Relaxed point defects in SnMg31O32 (Pm-3m)

Each is one defect in a periodic cell, named by the atoms that it adds and removes. Nearby atoms may have rearranged, and its site needn't be the most stable one. Unless it was free, the lattice is the bulk crystal's, which may come from another functional.

One O vacancy (Mg62O63Sn2, charge +2), loosely relaxed in r2SCAN:
127
Lattice="8.4943 8.4943 0 8.4943 0 -8.4943 0 8.4943 -8.4943" pbc="T T T"
O 10.591 10.589 -14.896
Mg 12.729 10.625 -14.859
O 12.731 12.738 -14.868
Mg 14.853 12.738 -14.859
Mg 12.75 14.864 -14.865
O 14.874 14.868 -14.868
Mg 6.357 8.494 -14.826
O 8.481 8.496 -14.837
Mg 16.972 14.807 -14.809
Mg 10.64 8.495 -14.701
O 8.493 6.358 -12.752
Mg 8.476 8.495 -12.76
Mg 10.618 6.36 -12.718
O 6.346 8.495 -12.748
O 10.632 8.495 -12.719
Mg 12.749 8.494 -12.719
O 8.492 10.632 -12.75
Mg 10.617 10.629 -12.718
O 12.73 10.616 -12.746
Mg 14.851 10.625 -12.746
O 10.618 12.742 -12.742
Mg 12.739 12.742 -12.742
O 14.855 12.742 -12.742
Mg 16.98 12.742 -12.742
O 12.73 14.867 -12.739
Mg 14.852 14.858 -12.738
O 8.48 8.495 -10.803
Mg 6.342 8.494 -10.654
Mg 16.971 10.677 -10.679
O 8.493 4.239 -10.632
Mg 10.618 4.271 -10.63
Mg 8.489 6.343 -10.647
O 6.356 6.376 -10.612
O 10.62 6.378 -10.611
O 4.186 8.494 -10.595
Mg 10.661 8.495 -10.632
O 12.786 8.495 -10.616
O 6.355 10.612 -10.613
Mg 8.489 10.647 -10.647
O 10.619 10.611 -10.612
Mg 12.75 10.619 -10.62
O 14.874 10.615 -10.615
Mg 10.617 12.717 -10.629
O 12.73 12.745 -10.617
Mg 14.852 12.745 -10.625
O 8.493 12.751 -10.632
O 10.594 14.895 -10.59
Mg 12.731 14.859 -10.625
O 8.48 2.149 -8.495
Mg 6.355 2.164 -8.495
Mg 10.64 2.289 -8.495
O 6.345 4.243 -8.495
Mg 8.475 4.227 -8.495
O 10.632 4.271 -8.495
Mg 12.748 4.27 -8.495
O 8.479 6.184 -8.495
Mg 6.342 6.335 -8.495
O 4.186 6.395 -8.495
Mg 10.661 6.358 -8.496
O 12.788 6.374 -8.495
Sn 0.248 8.483 -8.498
Mg 4.301 8.495 -8.494
O 6.223 8.495 -8.495
Sn 8.515 8.495 -8.495
O 10.848 8.496 -8.496
Mg 12.814 8.495 -8.495
O 15.051 8.499 -8.494
O 4.186 10.595 -8.494
Mg 10.659 10.631 -8.495
O 12.784 10.616 -8.495
Mg 6.342 10.655 -8.495
O 8.481 10.801 -8.495
O 6.345 12.749 -8.495
O 10.633 12.717 -8.495
Mg 12.75 12.72 -8.495
Mg 8.476 12.757 -8.495
Mg 10.639 14.699 -8.496
Mg 6.361 14.829 -8.495
O 8.483 14.832 -8.494
Mg 4.255 2.125 -6.371
O 6.38 2.12 -6.375
O 8.493 4.239 -6.358
O 4.236 4.251 -6.373
Mg 6.358 4.251 -6.364
Mg 10.618 4.272 -6.36
O 2.1 6.403 -6.402
Mg 4.237 6.364 -6.365
O 6.355 6.376 -6.377
O 10.619 6.379 -6.38
O 4.187 8.494 -6.394
Mg 10.66 8.496 -6.359
O 12.785 8.495 -6.374
O 6.354 10.612 -6.377
O 10.619 10.612 -6.378
O 8.493 12.75 -6.357
Mg 10.617 12.719 -6.361
Mg 8.476 2.183 -6.312
Mg 8.488 6.342 -6.342
Mg 6.342 8.494 -6.335
Mg 8.487 10.646 -6.344
O 8.48 8.495 -6.188
O 4.237 6.373 -4.252
Mg 6.358 6.364 -4.251
Mg 10.617 6.36 -4.273
O 10.633 8.495 -4.273
Mg 12.75 8.494 -4.27
Mg 10.616 10.629 -4.272
O 4.236 2.121 -4.244
Mg 6.357 2.131 -4.244
O 2.124 4.248 -4.248
Mg 4.245 4.247 -4.248
O 6.36 4.247 -4.248
Mg 8.486 4.248 -4.248
O 8.493 6.358 -4.237
O 6.346 8.494 -4.242
Mg 8.476 8.495 -4.231
O 8.492 10.633 -4.241
Mg 10.639 8.494 -2.29
Mg 8.477 6.315 -2.179
Mg 6.358 8.494 -2.162
O 8.481 8.497 -2.155
O 2.098 2.094 -2.094
Mg 4.236 2.13 -2.13
O 4.237 4.244 -2.122
Mg 6.358 4.243 -2.131
Mg 4.256 6.37 -2.126
O 6.38 6.373 -2.121

One interstitial O atom (Mg62O65Sn2, charge -2), loosely relaxed in r2SCAN:
129
Lattice="8.4943 8.4943 0 8.4943 0 -8.4943 0 8.4943 -8.4943" pbc="T T T"
Mg 12.763 12.762 -16.972
Mg 14.889 14.888 -16.979
Sn 8.594 8.589 -16.891
O 9.731 9.721 -15.751
O 12.837 12.837 -14.874
Mg 14.868 12.761 -14.867
O 14.821 14.82 -14.875
Mg 12.763 14.868 -14.867
Mg 12.807 10.666 -14.818
Mg 10.667 12.813 -14.818
O 8.232 8.228 -14.638
O 11.001 11.008 -14.493
Mg 8.469 8.468 -12.776
Mg 12.735 12.735 -12.752
Mg 14.861 14.86 -12.758
O 8.5 6.298 -12.719
O 6.3 8.499 -12.719
O 10.643 8.484 -12.741
Mg 12.762 8.51 -12.726
O 8.486 10.642 -12.741
O 12.835 10.61 -12.652
Mg 14.868 10.617 -12.722
Mg 10.667 10.666 -12.686
O 14.867 12.742 -12.741
Mg 8.512 12.761 -12.725
O 10.611 12.836 -12.651
Mg 10.618 14.868 -12.722
O 12.743 14.866 -12.742
O 8.495 8.493 -10.823
O 8.5 4.27 -10.689
Mg 8.487 6.319 -10.671
O 4.271 8.499 -10.689
Mg 6.32 8.486 -10.671
Mg 10.648 8.487 -10.676
Mg 8.489 10.647 -10.675
O 14.824 10.608 -10.661
O 10.61 14.821 -10.663
O 6.376 6.374 -10.616
O 10.614 6.374 -10.617
O 12.726 8.479 -10.646
Mg 14.89 8.504 -10.596
O 6.375 10.612 -10.616
O 10.611 10.61 -10.61
Mg 12.763 10.617 -10.618
O 8.481 12.724 -10.645
O 12.744 12.741 -10.62
Mg 14.861 12.725 -10.624
Mg 10.619 12.76 -10.619
Mg 8.506 14.888 -10.596
Mg 12.727 14.859 -10.624
O 8.237 2.355 -8.751
O 2.354 8.226 -8.756
Mg 8.469 4.219 -8.522
O 6.302 4.27 -8.491
O 10.644 4.256 -8.505
O 8.493 6.172 -8.497
O 4.272 6.299 -8.491
Mg 6.319 6.318 -8.504
Mg 10.648 6.319 -8.505
O 12.726 6.347 -8.511
Mg 4.217 8.468 -8.522
O 6.17 8.492 -8.497
Sn 8.474 8.474 -8.519
O 10.758 8.497 -8.495
Mg 12.699 8.483 -8.509
O 14.588 8.518 -8.468
O 4.254 10.643 -8.504
Mg 6.318 10.647 -8.503
Mg 14.8 10.628 -8.521
Mg 10.654 10.652 -8.501
O 12.716 10.652 -8.494
O 8.498 10.757 -8.495
O 6.348 12.724 -8.511
Mg 8.484 12.697 -8.508
O 10.654 12.712 -8.494
Mg 12.741 12.738 -8.502
O 8.521 14.587 -8.468
Mg 10.631 14.792 -8.522
Mg 4.25 2.126 -6.369
O 6.358 2.138 -6.357
Mg 2.128 4.247 -6.368
O 4.244 4.241 -6.354
Mg 6.361 4.245 -6.378
O 2.139 6.353 -6.357
Mg 4.247 6.357 -6.379
O 6.374 6.373 -6.377
O 10.61 6.386 -6.38
Mg 14.798 8.467 -6.36
O 6.385 10.609 -6.379
O 10.614 10.613 -6.378
Mg 8.467 14.794 -6.359
Mg 8.482 2.21 -6.292
O 8.485 4.254 -6.348
Mg 8.486 6.318 -6.343
Mg 2.21 8.468 -6.29
O 4.253 8.483 -6.348
Mg 6.317 8.486 -6.343
Mg 10.653 8.492 -6.338
O 12.715 8.496 -6.338
Mg 8.491 10.652 -6.338
O 8.497 12.713 -6.337
O 8.496 8.496 -6.234
O 4.243 2.141 -4.252
Mg 6.36 2.117 -4.251
O 2.142 4.241 -4.252
O 8.48 6.347 -4.266
O 6.348 8.479 -4.266
Mg 8.484 8.484 -4.293
O 10.653 8.497 -4.276
Mg 12.74 8.489 -4.25
O 8.497 10.652 -4.275
Mg 2.127 2.126 -4.246
Mg 4.252 4.25 -4.244
O 6.363 4.251 -4.245
Mg 2.118 6.357 -4.249
O 4.252 6.362 -4.245
Mg 6.375 6.374 -4.238
Mg 8.489 12.738 -4.25
O 8.523 8.521 -2.404
Mg 10.632 8.469 -2.191
Mg 8.471 10.63 -2.189
O 2.139 2.138 -2.136
Mg 4.245 2.117 -2.134
Mg 2.119 4.245 -2.134
O 4.252 4.251 -2.133
Mg 6.375 4.256 -2.122
Mg 4.258 6.374 -2.122
O 6.379 6.377 -2.118
Mg 2.21 2.214 -0.003

One interstitial O atom (Mg62O65Sn2, charge -1, atomic moments summing to 0.9 μB), loosely relaxed in r2SCAN:
129
Lattice="8.4943 8.4943 0 8.4943 0 -8.4943 0 8.4943 -8.4943" pbc="T T T"
Mg 12.758 12.757 -16.974
Mg 14.852 14.851 -16.982
Sn 8.589 8.584 -16.896
O 9.713 9.706 -15.77
O 12.825 12.825 -14.874
Mg 14.862 12.756 -14.862
O 14.818 14.817 -14.875
Mg 12.758 14.861 -14.863
Mg 12.801 10.663 -14.822
Mg 10.664 12.804 -14.821
O 8.224 8.221 -14.692
O 10.972 10.975 -14.518
Mg 8.466 8.465 -12.787
Mg 12.734 12.734 -12.752
Mg 14.857 14.856 -12.752
O 8.499 6.306 -12.724
O 6.308 8.498 -12.724
O 10.637 8.485 -12.742
Mg 12.758 8.509 -12.728
O 8.487 10.636 -12.742
O 12.824 10.61 -12.662
Mg 14.862 10.621 -12.727
Mg 10.664 10.663 -12.688
O 14.868 12.741 -12.742
Mg 16.984 12.741 -12.742
Mg 8.51 12.757 -12.728
O 10.611 12.824 -12.661
Mg 10.623 14.861 -12.727
O 12.743 14.867 -12.743
Mg 12.743 16.984 -12.742
O 8.491 8.489 -10.818
O 8.499 4.266 -10.682
Mg 8.487 6.323 -10.667
O 4.267 8.498 -10.682
Mg 6.324 8.486 -10.667
Mg 10.65 8.487 -10.665
Mg 8.489 10.648 -10.665
O 14.821 10.608 -10.665
O 10.61 14.818 -10.666
O 6.372 6.371 -10.619
O 10.618 6.372 -10.619
O 12.741 8.481 -10.636
Mg 14.853 8.501 -10.632
O 6.373 10.617 -10.618
O 10.615 10.613 -10.609
Mg 12.758 10.622 -10.624
O 8.483 12.74 -10.636
O 12.743 12.741 -10.618
Mg 14.857 12.732 -10.628
Mg 10.623 12.756 -10.624
Mg 8.503 14.851 -10.633
Mg 12.733 14.856 -10.628
O 8.228 2.3 -8.762
O 2.301 8.221 -8.765
Mg 8.466 4.207 -8.525
O 6.309 4.265 -8.492
O 10.638 4.252 -8.504
O 8.489 6.174 -8.501
O 4.267 6.307 -8.492
Mg 6.323 6.322 -8.504
Mg 10.649 6.328 -8.504
O 12.741 6.355 -8.509
Mg 4.206 8.465 -8.525
O 6.175 8.488 -8.501
Sn 8.481 8.48 -8.511
O 10.786 8.494 -8.498
Mg 12.746 8.485 -8.505
O 14.723 8.5 -8.489
O 4.251 10.637 -8.504
Mg 6.328 10.648 -8.503
Mg 10.651 10.649 -8.499
O 12.733 10.639 -8.495
Mg 14.793 10.656 -8.526
O 8.495 10.785 -8.497
O 6.356 12.74 -8.509
Mg 8.486 12.744 -8.506
O 10.64 12.73 -8.495
Mg 12.743 12.741 -8.501
O 8.502 14.721 -8.49
Mg 10.658 14.788 -8.527
Mg 4.25 2.128 -6.367
O 6.365 2.129 -6.366
Mg 2.13 4.248 -6.367
O 4.244 4.241 -6.359
Mg 6.361 4.247 -6.376
O 8.486 4.252 -6.354
O 2.13 6.362 -6.366
Mg 4.249 6.358 -6.376
O 6.373 6.372 -6.373
O 10.614 6.384 -6.377
O 4.252 8.484 -6.354
O 12.732 8.495 -6.351
O 6.384 10.613 -6.377
O 10.615 10.614 -6.376
O 8.496 12.73 -6.351
Mg 8.484 2.218 -6.282
Mg 8.487 6.327 -6.342
Mg 2.219 8.474 -6.28
Mg 6.327 8.486 -6.342
Mg 10.65 8.492 -6.341
Mg 14.791 8.463 -6.333
Mg 8.492 10.648 -6.341
Mg 8.463 14.788 -6.333
O 8.494 8.493 -6.205
O 4.243 2.136 -4.253
O 2.137 4.241 -4.253
O 8.482 6.356 -4.25
O 6.356 8.481 -4.25
O 10.64 8.495 -4.259
O 8.497 10.639 -4.258
Mg 2.129 2.128 -4.246
Mg 6.361 2.12 -4.249
Mg 4.25 4.249 -4.246
O 6.364 4.249 -4.246
Mg 2.121 6.358 -4.248
O 4.251 6.364 -4.246
Mg 6.371 6.37 -4.242
Mg 8.486 8.485 -4.245
O 8.502 8.5 -2.268
Mg 10.658 8.464 -2.198
Mg 8.465 10.657 -2.197
O 2.13 2.129 -2.13
Mg 4.247 2.12 -2.135
Mg 2.121 4.246 -2.135
O 4.251 4.249 -2.132
Mg 6.371 4.253 -2.126
Mg 4.255 6.37 -2.126
O 6.377 6.375 -2.12
Mg 2.218 2.22 -0.007

One interstitial Mg atom (Mg63O64Sn2, charge +2), loosely relaxed in r2SCAN:
129
Lattice="8.4943 8.4943 0 8.4943 0 -8.4943 0 8.4943 -8.4943" pbc="T T T"
O 10.664 10.517 -14.965
Mg 14.913 12.801 -14.867
O 14.872 14.874 -14.871
Mg 6.342 8.497 -14.816
O 12.74 12.806 -14.838
Mg 16.955 14.802 -14.814
Mg 10.415 8.308 -14.565
O 8.431 8.462 -14.64
Mg 12.95 10.909 -14.575
O 6.345 8.499 -12.755
O 8.509 10.641 -12.751
O 10.629 12.714 -12.769
O 12.739 14.848 -12.774
Mg 8.494 4.254 -12.737
O 8.491 6.345 -12.727
Mg 10.62 6.325 -12.682
Mg 8.435 8.501 -12.693
O 10.621 8.491 -12.661
Mg 12.746 8.481 -12.677
Mg 10.61 10.618 -12.683
O 12.741 10.647 -12.678
Mg 14.912 10.617 -12.684
O 14.852 12.742 -12.741
Mg 12.734 12.785 -12.701
Mg 14.866 14.865 -12.75
O 4.29 8.471 -10.795
O 8.473 8.501 -10.766
Mg 12.733 14.728 -10.756
Mg 10.62 4.308 -10.665
Mg 6.387 8.52 -10.727
Mg 16.957 10.671 -10.682
O 10.63 14.832 -10.655
O 8.491 4.262 -10.646
Mg 8.484 6.346 -10.643
O 6.348 6.382 -10.609
O 10.611 6.387 -10.604
Mg 10.651 8.498 -10.612
O 12.759 8.497 -10.616
O 6.363 10.62 -10.62
O 10.608 10.615 -10.599
Mg 12.746 10.616 -10.596
O 14.873 10.614 -10.612
Mg 8.486 10.667 -10.639
O 8.493 12.741 -10.647
Mg 10.605 12.72 -10.62
O 12.74 12.71 -10.638
Mg 14.866 12.736 -10.618
Mg 4.427 8.016 -8.978
Mg 10.42 2.421 -8.686
O 2.551 8.333 -8.667
Mg 6.343 2.174 -8.495
O 8.435 2.347 -8.529
O 6.345 4.235 -8.491
Mg 8.437 4.296 -8.491
O 10.622 4.327 -8.499
Mg 12.744 4.313 -8.51
O 4.288 6.199 -8.52
O 8.472 6.224 -8.489
Mg 6.386 6.263 -8.47
Mg 10.65 6.378 -8.493
O 12.758 6.374 -8.492
Sn 0.058 8.494 -8.494
O 6.143 8.532 -8.459
Sn 8.478 8.517 -8.473
O 10.796 8.503 -8.488
Mg 12.782 8.501 -8.489
O 14.836 8.494 -8.497
O 12.758 10.628 -8.49
Mg 6.325 10.674 -8.501
Mg 10.649 10.652 -8.486
O 4.222 10.777 -8.523
O 8.474 10.805 -8.485
O 10.633 12.734 -8.494
Mg 12.745 12.693 -8.49
O 6.343 12.757 -8.487
Mg 8.49 12.757 -8.502
O 8.48 14.746 -8.51
Mg 10.666 14.777 -8.518
Mg 3.403 9.473 -7.514
Mg 4.246 2.13 -6.366
O 6.377 2.122 -6.376
O 4.241 4.24 -6.359
Mg 6.357 4.241 -6.354
O 8.509 4.238 -6.35
Mg 10.609 4.307 -6.372
O 2.102 6.359 -6.363
O 6.363 6.371 -6.371
O 10.607 6.392 -6.378
Mg 12.745 6.393 -6.373
O 12.758 8.5 -6.363
O 10.608 10.618 -6.374
Mg 10.619 12.731 -6.364
Mg 8.461 2.161 -6.335
Mg 4.247 6.336 -6.343
Mg 8.486 6.351 -6.322
Mg 6.325 8.489 -6.314
Mg 10.648 8.505 -6.34
O 6.375 10.645 -6.346
Mg 8.493 10.661 -6.329
O 8.495 12.752 -6.344
O 4.223 8.464 -6.212
O 8.473 8.505 -6.185
O 4.242 2.14 -4.257
Mg 6.358 2.142 -4.257
Mg 4.249 4.248 -4.25
Mg 8.49 4.246 -4.251
Mg 10.605 6.368 -4.273
O 10.634 8.496 -4.257
Mg 12.746 8.502 -4.299
Mg 10.619 10.627 -4.261
O 2.124 4.249 -4.247
O 6.365 4.245 -4.25
O 8.493 6.344 -4.248
O 4.236 6.361 -4.232
Mg 6.365 6.362 -4.242
O 6.345 8.502 -4.231
Mg 8.491 8.489 -4.233
O 8.495 10.647 -4.238
Mg 4.248 2.153 -2.162
Mg 8.492 6.317 -2.178
Mg 6.344 8.486 -2.159
O 8.483 8.481 -2.243
Mg 10.667 8.475 -2.216
O 2.103 2.136 -2.142
O 4.237 4.263 -2.136
Mg 6.365 4.255 -2.133
Mg 4.257 6.374 -2.121
O 6.376 6.374 -2.122
Mg 6.343 6.335 -0.011

One interstitial Mg atom (Mg63O64Sn2, charge +1, atomic moments summing to 0.6 μB), loosely relaxed in r2SCAN:
129
Lattice="8.4943 8.4943 0 8.4943 0 -8.4943 0 8.4943 -8.4943" pbc="T T T"
O 12.76 12.794 -14.851
Mg 14.878 12.774 -14.865
O 14.869 14.858 -14.87
O 10.701 10.716 -14.805
Mg 12.852 10.817 -14.677
O 8.379 8.415 -14.602
Mg 10.337 8.209 -14.438
O 6.342 8.503 -12.758
O 12.75 14.842 -12.776
Mg 14.862 14.858 -12.755
O 8.496 6.338 -12.722
Mg 10.626 6.302 -12.657
Mg 8.396 8.508 -12.671
Mg 12.75 8.495 -12.69
O 8.496 10.644 -12.736
Mg 10.622 10.647 -12.7
O 12.757 10.638 -12.695
Mg 14.882 10.616 -12.708
O 10.621 12.739 -12.747
O 14.855 12.74 -12.739
Mg 16.974 12.739 -12.738
Mg 12.742 12.76 -12.725
O 10.617 8.488 -12.607
O 4.333 8.482 -10.795
O 8.452 8.504 -10.759
Mg 10.623 4.325 -10.678
Mg 6.38 8.514 -10.729
O 10.631 14.78 -10.711
Mg 12.735 14.751 -10.739
O 8.498 4.261 -10.647
Mg 8.477 6.344 -10.641
O 6.36 6.374 -10.616
O 10.609 6.39 -10.601
Mg 12.766 6.391 -10.599
Mg 10.663 8.505 -10.593
O 12.766 8.501 -10.625
O 6.351 10.625 -10.605
O 10.608 10.617 -10.602
Mg 12.76 10.613 -10.603
O 14.881 10.611 -10.617
Mg 8.482 10.673 -10.631
O 8.485 12.744 -10.638
Mg 10.611 12.717 -10.636
O 12.753 12.71 -10.642
Mg 14.867 12.727 -10.622
Mg 8.512 14.85 -10.646
Mg 4.449 8.113 -8.907
O 2.553 8.162 -8.882
Mg 10.416 2.53 -8.74
Mg 10.687 14.734 -8.552
Mg 6.365 2.132 -8.491
O 8.443 2.376 -8.539
O 6.352 4.23 -8.489
Mg 8.42 4.31 -8.486
Mg 12.748 4.304 -8.497
O 10.627 4.381 -8.507
O 4.325 6.219 -8.515
O 8.456 6.228 -8.488
Mg 6.381 6.264 -8.479
Mg 10.664 6.397 -8.491
O 12.765 6.368 -8.491
Mg 14.875 6.39 -8.495
O 6.223 8.525 -8.474
Sn 8.5 8.522 -8.469
O 10.836 8.508 -8.485
Mg 12.79 8.506 -8.489
O 14.759 8.509 -8.472
O 12.762 10.641 -8.489
O 4.128 10.669 -8.47
Mg 6.306 10.662 -8.489
Mg 10.665 10.651 -8.491
O 8.467 10.809 -8.484
O 6.334 12.748 -8.489
O 10.654 12.718 -8.493
Mg 12.767 12.695 -8.497
Mg 8.49 12.753 -8.501
O 8.542 14.723 -8.472
Sn 0.273 8.564 -8.387
Mg 3.008 9.388 -7.534
Mg 4.258 2.131 -6.371
O 6.393 2.136 -6.365
O 4.249 4.242 -6.357
Mg 6.36 4.246 -6.353
Mg 4.242 6.345 -6.354
O 6.356 6.385 -6.371
O 10.61 6.39 -6.381
Mg 12.757 6.385 -6.377
O 12.759 8.503 -6.354
Mg 14.839 8.497 -6.359
O 6.352 10.634 -6.363
O 10.611 10.616 -6.379
Mg 10.623 12.72 -6.361
Mg 8.494 2.189 -6.318
O 8.497 4.261 -6.345
Mg 10.623 4.299 -6.346
O 2.108 6.315 -6.33
Mg 8.483 6.359 -6.321
O 4.171 8.503 -6.296
Mg 6.306 8.504 -6.328
Mg 10.664 8.502 -6.345
Mg 8.484 10.66 -6.333
O 8.488 12.734 -6.341
Mg 8.441 14.77 -6.332
O 8.463 8.509 -6.188
O 4.245 2.145 -4.261
Mg 6.355 2.147 -4.256
Mg 4.255 4.247 -4.251
O 8.485 6.35 -4.252
Mg 10.611 6.354 -4.281
O 10.655 8.501 -4.284
Mg 12.764 8.497 -4.304
O 8.49 10.65 -4.253
Mg 10.621 10.633 -4.274
O 2.127 4.249 -4.243
O 6.359 4.255 -4.24
Mg 8.485 4.26 -4.239
O 4.238 6.367 -4.231
Mg 6.369 6.377 -4.236
O 6.337 8.5 -4.241
Mg 8.485 8.491 -4.247
Mg 10.668 8.448 -2.282
O 8.543 8.501 -2.291
Mg 4.238 2.136 -2.162
O 2.11 2.162 -2.167
Mg 8.462 10.64 -2.199
O 4.238 4.257 -2.125
Mg 6.367 4.262 -2.119
O 6.39 6.382 -2.112
Mg 6.395 8.494 -2.104

One interstitial Sn atom (Mg62O64Sn3, charge +4), loosely relaxed in r2SCAN:
129
Lattice="8.4943 8.4943 0 8.4943 0 -8.4943 0 8.4943 -8.4943" pbc="T T T"
Mg 12.757 12.764 -16.972
O 12.746 12.707 -14.868
O 14.877 14.853 -14.854
Mg 6.347 8.479 -14.792
Mg 10.644 12.768 -14.827
Mg 12.766 14.849 -14.841
O 8.499 8.46 -14.721
O 10.704 10.524 -14.649
O 8.507 6.351 -12.717
O 6.381 8.477 -12.712
Mg 8.497 8.481 -12.714
O 10.638 8.459 -12.681
Mg 6.373 10.606 -12.721
O 8.505 10.602 -12.708
Mg 10.647 10.607 -12.654
O 12.776 10.602 -12.694
Mg 8.511 12.733 -12.707
O 10.636 12.728 -12.72
Mg 12.752 12.738 -12.714
O 14.88 12.727 -12.736
Mg 10.65 14.835 -12.728
Mg 14.869 14.84 -12.731
O 12.757 14.851 -12.729
Mg 12.756 16.968 -12.738
Mg 8.507 6.302 -10.673
Mg 6.337 8.481 -10.682
Mg 10.7 8.487 -10.659
Mg 8.507 10.669 -10.665
Mg 8.505 14.825 -10.655
O 8.533 4.226 -10.641
O 6.402 6.368 -10.6
O 10.64 6.419 -10.629
O 4.258 8.494 -10.597
O 8.511 8.48 -10.567
O 12.758 8.482 -10.592
O 6.402 10.59 -10.594
O 10.619 10.59 -10.581
Mg 12.759 10.615 -10.615
O 14.849 10.586 -10.64
Mg 6.384 12.732 -10.612
O 8.508 12.725 -10.597
Mg 10.64 12.736 -10.617
O 12.747 12.722 -10.609
Mg 14.856 12.725 -10.618
Mg 12.749 14.826 -10.621
O 10.626 14.858 -10.604
Mg 9.6 3.134 -9.451
Sn 8.495 0.033 -8.491
Mg 6.285 2.187 -8.47
Mg 4.25 4.239 -8.485
O 6.282 4.313 -8.464
O 10.598 4.446 -8.512
O 4.316 6.295 -8.487
Mg 6.308 6.318 -8.494
O 8.483 6.418 -8.478
Mg 10.706 6.378 -8.485
O 12.765 6.378 -8.486
Mg 4.449 8.322 -8.475
O 6.449 8.46 -8.484
Sn 8.518 8.485 -8.49
O 10.601 8.479 -8.488
Mg 12.783 8.488 -8.476
O 14.817 8.476 -8.476
O 8.515 10.569 -8.489
O 12.741 10.599 -8.486
Mg 6.417 10.676 -8.484
Mg 10.695 10.666 -8.488
O 6.39 12.727 -8.486
O 10.625 12.715 -8.488
Mg 8.511 12.763 -8.493
Mg 6.356 14.814 -8.475
O 8.495 14.795 -8.477
Mg 10.685 14.758 -8.472
O 8.198 2.508 -8.373
O 4.471 10.514 -8.415
O 2.537 8.177 -8.284
Mg 8.223 4.469 -8.211
Sn 2.454 10.184 -8.177
Mg 2.146 4.239 -6.366
O 4.252 4.224 -6.356
O 6.411 6.36 -6.365
O 10.627 6.384 -6.364
O 8.517 8.473 -6.411
O 12.755 8.481 -6.369
O 6.424 10.595 -6.369
O 10.621 10.59 -6.396
Mg 6.386 12.747 -6.36
O 8.505 12.728 -6.387
Mg 4.263 2.11 -6.349
O 6.349 2.108 -6.321
Mg 8.438 2.16 -6.298
Mg 6.314 4.228 -6.292
O 8.505 4.281 -6.275
Mg 0.001 6.32 -6.321
O 2.134 6.312 -6.325
Mg 4.275 6.327 -6.34
Mg 8.523 6.34 -6.251
O 4.319 8.469 -6.304
Mg 6.352 8.465 -6.284
Mg 10.708 8.477 -6.313
Mg 8.508 10.674 -6.347
Mg 2.189 8.321 -6.183
Mg 4.39 10.609 -6.221
O 8.47 10.591 -4.362
Mg 4.296 4.225 -4.279
O 2.151 4.263 -4.307
Mg 2.144 6.368 -4.26
Mg 8.509 8.429 -4.32
O 6.385 8.473 -4.255
O 10.634 8.468 -4.277
Mg 6.351 10.618 -4.276
Mg 10.634 10.614 -4.326
Mg 8.503 12.733 -4.278
O 4.258 2.107 -4.241
O 6.38 4.231 -4.219
O 4.27 6.345 -4.221
Mg 6.382 6.342 -4.228
O 8.512 6.346 -4.245
Mg 4.285 8.468 -4.214
Mg 8.3 10.408 -2.456
Mg 2.333 4.463 -2.37
O 2.019 2.156 -2.35
O 8.455 8.423 -2.347
Mg 4.276 2.108 -2.169
Mg 6.331 8.445 -2.171
Mg 10.641 8.447 -2.217
O 4.278 4.22 -2.105
Mg 4.31 6.39 -2.114
O 6.386 6.355 -2.104
